Relaxed structures from a DFT study of a single Cu adatom on Ta(110) with Mg in a quarter of its top layer

They can include metastable forms and reference structures, such as a clean host or a free molecule. Learned potentials proposed many of the starting structures, and made any amorphous part.

A clean slab (Mg4Ta60), relaxed in r2SCAN+rVV10 with the first 32 atoms held:
64
Lattice="11.4114 0 0 -3.8038 10.7588 0 0 0 22.5" pbc="T T F"
Ta 0 0 2
Ta 2.853 0 2
Ta 5.706 0 2
Ta 8.559 0 2
Ta -0.951 2.69 2
Ta 1.902 2.69 2
Ta 4.755 2.69 2
Ta 7.608 2.69 2
Ta -1.902 5.38 2
Ta 0.951 5.379 2
Ta 3.804 5.38 2
Ta 6.657 5.379 2
Ta -2.853 8.069 2
Ta 0 8.069 2
Ta 2.853 8.069 2
Ta 5.706 8.069 2
Ta 0.951 1.345 4.329
Ta 3.804 1.345 4.329
Ta 6.657 1.345 4.329
Ta 9.51 1.345 4.329
Ta 0 4.035 4.329
Ta 2.853 4.035 4.329
Ta 5.706 4.035 4.329
Ta 8.559 4.035 4.329
Ta -0.951 6.724 4.329
Ta 1.902 6.724 4.329
Ta 4.755 6.724 4.329
Ta 7.608 6.724 4.329
Ta -1.902 9.414 4.329
Ta 0.951 9.414 4.329
Ta 3.804 9.414 4.329
Ta 6.657 9.414 4.329
Ta 4.73 2.708 6.59
Ta 10.435 2.708 6.59
Ta 0.976 5.362 6.59
Ta 6.682 5.362 6.59
Ta 2.828 8.087 6.59
Ta 8.533 8.087 6.59
Ta -0.926 10.741 6.59
Ta 4.78 10.741 6.59
Ta 1.904 2.693 6.708
Ta 7.61 2.693 6.708
Ta 3.802 5.376 6.708
Ta 9.507 5.376 6.708
Ta 0.002 8.072 6.708
Ta 5.708 8.072 6.708
Ta 1.9 10.756 6.708
Ta 7.605 10.756 6.708
Ta 3.804 1.345 8.73
Ta 9.51 1.345 8.73
Ta 0 4.035 8.73
Ta 5.706 4.035 8.73
Ta 1.902 6.724 8.73
Ta 7.608 6.724 8.73
Ta -1.902 9.414 8.73
Ta 3.804 9.414 8.73
Ta 2.853 4.035 8.943
Ta 8.559 4.035 8.943
Ta 0.951 9.414 8.943
Ta 6.657 9.414 8.943
Mg 0.951 1.345 9.434
Mg 6.657 1.345 9.434
Mg -0.951 6.724 9.434
Mg 4.755 6.724 9.434

A clean slab (Mg4Ta60), relaxed in PBEsol with the first 32 atoms held:
64
Lattice="11.3674 0 0 -3.7891 10.7173 0 0 0 22.4132" pbc="T T F"
Ta 0 0 1.992
Ta 2.842 0 1.992
Ta 5.684 0 1.992
Ta 8.526 0 1.992
Ta -0.947 2.679 1.992
Ta 1.895 2.679 1.992
Ta 4.736 2.679 1.992
Ta 7.578 2.679 1.992
Ta -1.895 5.359 1.992
Ta 0.947 5.359 1.992
Ta 3.789 5.359 1.992
Ta 6.631 5.359 1.992
Ta -2.842 8.038 1.992
Ta 0 8.038 1.992
Ta 2.842 8.038 1.992
Ta 5.684 8.038 1.992
Ta 0.947 1.34 4.313
Ta 3.789 1.34 4.313
Ta 6.631 1.34 4.313
Ta 9.473 1.34 4.313
Ta 0 4.019 4.313
Ta 2.842 4.019 4.313
Ta 5.684 4.019 4.313
Ta 8.525 4.019 4.313
Ta -0.947 6.698 4.313
Ta 1.895 6.698 4.313
Ta 4.736 6.698 4.313
Ta 7.578 6.698 4.313
Ta -1.895 9.378 4.313
Ta 0.947 9.378 4.313
Ta 3.789 9.378 4.313
Ta 6.631 9.378 4.313
Ta 4.718 2.692 6.571
Ta 10.401 2.692 6.571
Ta 0.966 5.346 6.571
Ta 6.65 5.346 6.571
Ta 2.823 8.051 6.571
Ta 8.507 8.051 6.571
Ta -0.929 10.704 6.571
Ta 4.755 10.704 6.571
Ta 1.9 2.686 6.668
Ta 7.583 2.686 6.668
Ta 3.784 5.351 6.668
Ta 9.468 5.351 6.668
Ta 0.005 8.045 6.668
Ta 5.689 8.045 6.668
Ta 1.889 10.71 6.668
Ta 7.573 10.71 6.668
Ta 3.789 1.34 8.702
Ta 9.473 1.34 8.702
Ta 0 4.019 8.702
Ta 5.684 4.019 8.702
Ta 1.895 6.698 8.702
Ta 7.578 6.698 8.702
Ta -1.895 9.378 8.702
Ta 3.789 9.378 8.702
Ta 2.842 4.019 8.885
Ta 8.525 4.019 8.885
Ta 0.947 9.378 8.885
Ta 6.631 9.378 8.885
Mg 0.947 1.34 9.386
Mg 6.631 1.34 9.386
Mg -0.947 6.698 9.386
Mg 4.736 6.698 9.386

A clean slab (Mg4Ta60), relaxed in RPBE with the first 32 atoms held:
64
Lattice="11.5673 0 0 -3.8558 10.9058 0 0 0 22.8073" pbc="T T F"
Ta 0 0 2.027
Ta 2.892 0 2.027
Ta 5.784 0 2.027
Ta 8.675 0 2.027
Ta -0.964 2.727 2.027
Ta 1.928 2.727 2.027
Ta 4.82 2.727 2.027
Ta 7.712 2.727 2.027
Ta -1.928 5.453 2.027
Ta 0.964 5.453 2.027
Ta 3.856 5.453 2.027
Ta 6.748 5.453 2.027
Ta -2.892 8.179 2.027
Ta 0 8.179 2.027
Ta 2.892 8.179 2.027
Ta 5.784 8.179 2.027
Ta 0.964 1.363 4.388
Ta 3.856 1.363 4.388
Ta 6.748 1.363 4.388
Ta 9.639 1.363 4.388
Ta 0 4.09 4.388
Ta 2.892 4.09 4.388
Ta 5.784 4.09 4.388
Ta 8.675 4.09 4.388
Ta -0.964 6.816 4.388
Ta 1.928 6.816 4.388
Ta 4.82 6.816 4.388
Ta 7.712 6.816 4.388
Ta -1.928 9.543 4.388
Ta 0.964 9.543 4.388
Ta 3.856 9.543 4.388
Ta 6.748 9.543 4.388
Ta 4.797 2.742 6.683
Ta 10.581 2.742 6.683
Ta 0.986 5.437 6.683
Ta 6.77 5.437 6.683
Ta 2.869 8.195 6.683
Ta 8.653 8.195 6.683
Ta -0.941 10.89 6.683
Ta 4.842 10.89 6.683
Ta 1.933 2.733 6.793
Ta 7.716 2.733 6.793
Ta 3.851 5.446 6.793
Ta 9.635 5.446 6.793
Ta 0.005 8.186 6.793
Ta 5.788 8.186 6.793
Ta 1.923 10.899 6.793
Ta 7.707 10.899 6.793
Ta 3.856 1.363 8.847
Ta 9.639 1.363 8.847
Ta 0 4.09 8.847
Ta 5.784 4.09 8.847
Ta 1.928 6.816 8.847
Ta 7.712 6.816 8.847
Ta -1.928 9.543 8.847
Ta 3.856 9.543 8.847
Ta 2.892 4.09 9.049
Ta 8.675 4.09 9.049
Ta 0.964 9.543 9.049
Ta 6.748 9.543 9.049
Mg 0.964 1.363 9.552
Mg 6.748 1.363 9.552
Mg -0.964 6.816 9.552
Mg 4.82 6.816 9.552
